Relaxed surfaces of Ca7Ba11N24B12 (C2/m)

Miller indices refer to the conventional cell with roughly a = 19.2 Å, b = 11.1 Å, c = 10.6 Å, beta = 127.1°. A slab's termination, or an adsorbate's site, needn't be the most stable one. Unless it was free, the lattice is the bulk crystal's, which may come from another functional.

A (20-1) slab (24 B, 22 Ba, 14 Ca and 48 N atoms), relaxed in r2SCAN+rVV10 with the first 60 atoms held:
108
Lattice="10.7115 0 0 4.8048 9.5734 0 0 0 33.3561" pbc="T T F"
N 6.436 3.971 12.191
Ba 2.951 1.821 12.289
Ba 8.307 1.821 12.289
Ba 5.354 6.608 12.289
Ca 10.709 6.608 12.289
N 14.983 9.244 12.387
N 13.198 6.218 12.55
N 11.477 9.007 12.55
B 0.31 0.191 13.294
B 5.861 0.196 13.299
B 2.804 5.15 13.299
Ca 8.183 5.049 13.449
N 5.078 0.989 14.037
N 3.162 4.094 14.037
N 1.132 0.698 14.219
Ca 5.526 3.41 14.565
Ba 11.123 3.378 14.577
Ba 8.009 8.426 14.577
Ba 13.41 8.274 14.693
N 9.845 6.074 14.784
N 8.188 3.191 14.928
N 6.525 5.887 14.928
B 8.46 2.053 15.578
B 5.63 6.64 15.578
B 10.737 6.625 15.62
N 8.761 0.921 16.222
N 4.754 7.417 16.222
N 11.632 7.177 16.448
Ca 0.548 0.338 16.678
Ba 5.903 0.338 16.678
Ba 2.95 5.125 16.678
Ca 8.306 5.125 16.678
N 4.98 3.072 16.908
N 11.858 2.832 17.134
N 7.85 9.328 17.134
B 5.874 3.624 17.736
B 10.982 3.609 17.778
B 8.151 8.196 17.778
N 10.086 4.363 18.428
N 8.423 7.058 18.428
N 6.766 4.175 18.573
Ba 3.201 1.975 18.663
Ba 8.603 1.823 18.779
Ca 11.085 6.84 18.791
Ba 5.488 6.871 18.779
N 15.48 9.551 19.137
N 13.45 6.155 19.319
N 11.534 9.26 19.319
Ca 8.428 5.2 19.907
B 0.786 0.485 20.062
B 5.946 0.48 20.057
B 3.096 5.099 20.057
N 5.134 1.243 20.806
N 3.414 4.031 20.806
N 1.629 1.005 20.969
Ca 5.902 3.642 21.067
Ba 11.258 3.642 21.067
Ba 8.305 8.428 21.067
Ba 13.66 8.428 21.067
N 10.176 6.278 21.165
Ba 7.377 8.262 7.87
N 9.723 7.753 8.161
Ca 5.851 3.753 8.383
N 6.33 5.973 8.511
N 7.807 2.851 8.625
B 10.646 7.222 8.957
B 5.29 6.559 9.144
B 8.229 1.712 9.169
Ba 8.718 5.144 9.747
N 4.334 7.182 9.822
N 8.534 0.604 9.862
Ba 5.579 0.253 10.007
Ba 2.491 4.87 10.045
N 11.396 6.796 9.979
Ca 0.231 0.326 10.267
N 4.726 3.055 10.316
N 7.454 9.184 10.407
N 11.623 2.617 10.68
Ca 13.223 8.132 10.985
B 7.856 8.135 11.158
B 5.596 3.513 11.252
B 10.797 3.413 11.358
N 8.23 7.101 11.935
N 9.972 4.209 12.055
N 6.553 6.106 21.328
N 8.318 3.292 21.376
B 8.673 2.17 22.016
B 11.034 6.887 22.004
Ca 3.395 2.022 22.192
B 5.816 6.797 22.21
N 9.036 1.03 22.603
N 11.904 7.498 22.816
N 5.061 7.541 23.053
Ca 0.52 0.354 23.155
Ba 6.463 0.465 23.411
Ba 3.016 5.474 23.396
N 3.703 0.031 23.528
N 11.589 3.971 23.63
Ba 8.958 5.065 23.696
N 4.681 2.938 23.913
B 11.767 2.85 24.341
B 8.495 8.474 24.266
B 5.624 3.76 24.442
N 1.295 1.665 24.925
N 6.53 4.6 24.918
N 8.454 7.387 25.021
Ca 3.439 1.491 25.291
Ba 6.086 6.956 25.511

A (100) slab (24 B, 22 Ba, 14 Ca and 48 N atoms), relaxed in r2SCAN+rVV10 with the first 46 atoms held:
108
Lattice="10.4383 0 0 0 11.249 0 0 0 31.1322" pbc="T T F"
N 8.153 5.624 12.229
N 2.726 0 12.486
N 10.123 1.808 13.51
N 4.69 3.986 13.483
N 4.69 7.263 13.483
N 10.123 9.441 13.51
B 0.409 2.929 13.574
B 5.476 2.911 13.645
N 1.154 4.041 13.618
Ca 2.924 5.624 13.601
B 8.289 5.624 13.563
N 1.154 7.208 13.618
B 0.409 8.319 13.574
B 5.476 8.338 13.645
B 2.981 0 13.799
N 6.233 1.824 13.834
N 6.233 9.425 13.834
N 8.416 5.624 14.895
N 3.207 0 15.123
Ba 0.268 0 15.429
Ca 5.782 0 15.509
Ba 3.039 2.812 15.566
Ba 8.258 2.812 15.566
Ca 0.296 5.624 15.623
Ba 3.039 8.437 15.566
Ba 8.258 8.437 15.566
Ba 5.81 5.624 15.703
N 2.871 5.624 16.009
N 8.1 0 16.237
N 10.284 3.8 17.298
B 3.097 5.624 17.333
N 10.284 7.449 17.298
Ca 3.154 0 17.531
N 4.924 1.583 17.514
B 0.602 2.714 17.487
B 0.602 8.535 17.487
N 4.924 9.666 17.514
B 8.227 0 17.569
N 1.388 1.638 17.649
B 5.669 2.695 17.558
N 6.393 3.816 17.623
N 6.393 7.433 17.623
B 5.669 8.554 17.558
N 1.388 9.611 17.649
N 3.352 5.624 18.646
N 8.364 0 18.903
Ba 3.169 7.996 7.73
Ba 7.981 3.114 7.972
N 7.951 0.569 8.3
Ba 0.262 11.245 8.276
Ca 5.652 0.051 8.551
N 2.995 5.843 8.557
N 1.213 9.099 9.13
N 4.789 9.415 9.454
B 8.143 0.28 9.613
B 0.342 8.183 9.623
N 9.65 3.89 9.749
N 5.041 1.787 9.847
B 5.705 2.95 9.833
B 5.605 8.377 9.775
B 0.017 2.825 9.874
N 6.493 4.033 9.865
B 2.912 5.709 9.871
Ca 8.16 5.851 9.94
N 0.729 1.706 10.078
N 9.993 7.318 10.243
N 6.364 7.367 10.167
N 8.379 0.01 10.89
N 2.854 5.614 11.222
Ba 2.883 2.777 11.298
Ba 2.762 8.529 11.463
Ca 5.466 5.689 11.643
Ca 0.339 5.653 11.767
Ba 8.186 8.67 11.755
Ba 8.095 2.755 11.856
Ca 0.255 0.17 11.952
Ba 5.478 11.231 11.99
Ba 0.6 5.606 19.142
Ca 5.823 5.795 19.18
Ba 8.422 8.379 19.276
Ca 5.739 0.028 19.365
Ba 8.331 3.046 19.377
Ca 0.612 0.064 19.489
Ba 3.316 2.904 19.669
Ba 3.195 8.401 19.835
N 3.224 11.238 19.91
N 8.137 5.635 20.242
N 6.524 1.693 20.889
N 10.153 1.742 20.966
N 5.349 7.33 21.054
Ca 8.356 0.226 21.192
B 3.166 0.085 21.262
N 1.037 7.412 21.285
B 6.061 8.449 21.258
B 0.373 8.575 21.299
N 10.024 9.657 21.267
B 0.473 2.753 21.357
N 6.866 9.515 21.383
B 5.736 2.558 21.509
B 8.373 5.904 21.519
N 1.289 3.79 21.678
N 4.865 3.474 22.003
N 3.083 0.219 22.576
Ca 0.427 5.675 22.581
N 8.565 6.194 22.832
Ba 5.816 5.621 22.856
Ba 8.536 8.738 23.16
Ba 2.909 2.371 23.402

A (20-1) slab (24 B, 22 Ba, 14 Ca and 48 N atoms), relaxed in r2SCAN+rVV10 with the first 51 atoms held:
108
Lattice="10.7115 0 0 4.8048 9.5734 0 0 0 33.0102" pbc="T T F"
N 15.48 9.551 12.473
N 13.45 6.155 12.654
N 11.534 9.26 12.654
Ca 8.428 5.2 13.242
B 0.786 0.485 13.398
B 5.946 0.48 13.392
B 3.096 5.099 13.392
N 5.134 1.243 14.141
N 3.414 4.031 14.141
N 1.629 1.005 14.304
Ca 5.902 3.642 14.402
Ba 11.258 3.642 14.402
Ba 8.305 8.428 14.402
Ba 13.66 8.428 14.402
N 10.176 6.278 14.5
N 8.391 3.252 14.664
N 6.67 6.041 14.664
B 8.709 2.184 15.412
B 5.859 6.804 15.412
B 11.019 6.799 15.407
Ca 3.376 2.083 15.563
N 9.066 1.128 16.151
N 5.075 7.597 16.151
N 11.841 7.306 16.332
Ca 0.719 0.444 16.678
Ba 6.316 0.412 16.691
Ba 3.202 5.46 16.691
Ba 8.603 5.308 16.806
N 5.038 3.108 16.897
N 3.381 0.226 17.042
N 1.718 2.921 17.042
B 5.93 3.659 17.734
B 11.534 3.674 17.692
B 8.458 8.661 17.692
N 10.658 4.451 18.336
N 8.759 7.529 18.336
N 6.825 4.211 18.561
Ca 3.499 2.159 18.791
Ba 8.854 2.159 18.791
Ba 5.901 6.945 18.791
Ca 11.257 6.945 18.791
N 0.173 0.107 19.021
N 13.755 6.362 19.247
N 11.856 9.44 19.247
B 1.067 0.659 19.849
B 6.175 0.643 19.891
B 3.344 5.23 19.891
N 5.279 1.397 20.541
N 3.616 4.092 20.541
N 1.959 1.209 20.686
Ba 13.911 8.583 20.777
Ba 10.598 3.596 7.76
Ba 7.968 7.859 7.76
Ba 13.426 8.284 7.885
Ca 5.991 3.696 8.228
N 9.779 6.033 8.352
N 8.183 3.171 8.695
N 6.505 5.891 8.695
B 10.762 6.64 9.025
B 8.445 1.914 9.06
B 5.499 6.689 9.06
N 8.759 0.699 9.514
N 4.554 7.515 9.514
N 11.736 7.241 9.727
Ca 8.346 5.149 10.116
Ba 5.915 0.191 10.165
Ca 0.409 0.252 10.163
N 11.724 2.828 10.198
Ba 2.824 5.201 10.165
N 7.786 9.21 10.198
N 4.96 3.06 10.263
B 10.937 3.587 10.981
B 8.112 8.166 10.981
B 5.844 3.606 11.118
N 10.16 4.354 11.761
N 8.449 7.128 11.761
Ba 3.113 1.921 11.936
N 6.736 4.156 11.949
Ba 8.558 1.871 12.189
Ba 5.511 6.81 12.189
Ca 11.076 6.834 12.232
Ca 6.471 3.993 20.975
Ba 11.247 3.992 21.086
Ba 8.613 8.262 21.086
N 10.789 6.657 21.24
N 8.691 2.814 21.304
N 6.413 6.505 21.304
Ca 3.672 2.266 22.03
B 11.61 7.163 22.163
B 9.046 1.956 22.262
B 5.806 7.208 22.262
Ca 1.101 0.68 22.951
N 12.468 7.692 23.045
N 9.326 0.976 23.139
N 5.056 7.897 23.139
N 5.598 3.454 23.206
N 3.41 0.257 23.319
Ba 6.467 0.867 23.282
N 1.76 2.933 23.319
Ba 3.675 5.391 23.282
B 6.633 4.093 23.795
B 12.261 3.822 24.298
N 7.692 4.746 24.262
Ca 14.035 8.66 24.318
B 8.916 9.244 24.298
Ba 9.932 6.128 24.718
N 12.231 4.932 25.024
N 9.894 8.72 25.024

A (001) slab (24 B, 22 Ba, 14 Ca and 48 N atoms), relaxed in r2SCAN+rVV10 with the first 58 atoms held:
108
Lattice="10.987 0 0 -5.2284 9.6632 0 0 0 32.7569" pbc="T T F"
Ba 2.878 1.559 12.139
Ca 8.372 1.559 12.139
Ca 0.264 6.39 12.139
Ba 5.758 6.39 12.139
N -0.055 1.876 12.534
N -3.565 8.672 12.534
N 4.083 8.819 12.534
B 0.111 3.071 13.113
B -2.528 8.054 13.123
B 3.11 8.104 13.113
Ca 5.747 3.123 13.192
N 0.277 4.278 13.664
N -1.484 7.432 13.681
N 2.128 7.384 13.664
Ba -2.308 4.828 14.288
Ba 2.834 4.859 14.31
Ba 0.414 9.396 14.288
Ca -5.124 9.601 14.4
N 7.429 2.12 14.518
N 4.105 2.194 14.695
N 5.783 5.009 14.695
B 8.428 1.525 15.185
B 3.048 1.572 15.24
B 5.826 6.235 15.24
N 1.981 0.943 15.744
N 5.872 7.472 15.744
N 9.421 0.933 15.859
Ba 0.263 3.117 16.378
Ca 5.756 3.117 16.378
Ba -2.351 7.949 16.378
Ba 3.142 7.949 16.378
N 2.092 5.301 16.898
N -1.455 5.291 17.013
N 0.413 8.425 17.013
B 5.686 0 17.517
B -2.522 4.662 17.517
B 3.085 4.709 17.572
N 5.73 1.225 18.062
N 7.408 4.04 18.062
N 4.084 4.114 18.239
Ba 8.679 1.376 18.447
Ca 0.422 6.296 18.357
Ba 2.834 1.406 18.469
Ba 5.87 6.501 18.469
N 0.249 1.956 19.093
N -3.218 8.465 19.076
N 4.156 8.513 19.093
Ca 5.766 3.111 19.565
B 0.415 3.163 19.644
B -2.174 7.843 19.634
B 3.175 7.793 19.644
N 0.581 4.358 20.223
N 2.202 7.079 20.223
N -1.137 7.225 20.223
Ba -2.352 4.676 20.618
Ca 3.141 4.676 20.618
Ca -4.967 9.507 20.618
Ba 0.527 9.507 20.618
Ba 3.28 4.593 7.911
N 7.409 2.132 8.327
N 3.807 2.382 8.798
N 5.475 5.181 8.798
B 8.333 1.582 9.092
B 2.775 1.637 9.171
B 5.639 6.443 9.171
N 1.769 0.97 9.749
N 5.748 7.646 9.749
Ca 5.88 3.044 9.808
Ba -2.3 7.918 9.82
N 9.212 1.058 9.962
Ba -0.067 3.331 9.977
Ba 2.797 8.137 9.977
N 2.059 5.321 10.316
N -1.552 5.473 10.78
N 0.207 8.424 10.78
Ca -5.187 9.639 10.968
B 3.014 4.751 11.084
B 5.618 0.007 11.219
B 8.426 4.719 11.219
N 5.833 1.208 11.786
N 7.472 3.958 11.786
N 3.944 4.197 11.886
N 7.427 2.122 20.996
N 3.999 2.272 21.006
N 5.663 5.065 21.006
B 8.476 1.497 21.549
Ca 0.558 6.215 21.615
B 3.109 1.584 21.729
B 5.845 6.175 21.729
N 9.561 0.85 21.98
N 2.196 0.889 22.443
N 6.022 7.309 22.443
Ba 0.26 2.765 22.709
Ca 5.941 3.007 22.73
Ba 3.45 8.118 22.709
Ba -2.362 7.955 22.755
N 2.253 5.205 23.083
N -0.929 5.269 23.294
N 0.682 7.973 23.294
B -2.144 4.801 23.636
B 0.516 9.265 23.636
B 3.267 4.601 23.722
N 5.534 0.898 23.756
N 7.602 4.368 23.756
N 4.288 3.992 24.342
Ca 0.702 6.129 24.633
Ba 3.495 1.611 24.926
Ba 6.005 5.823 24.926
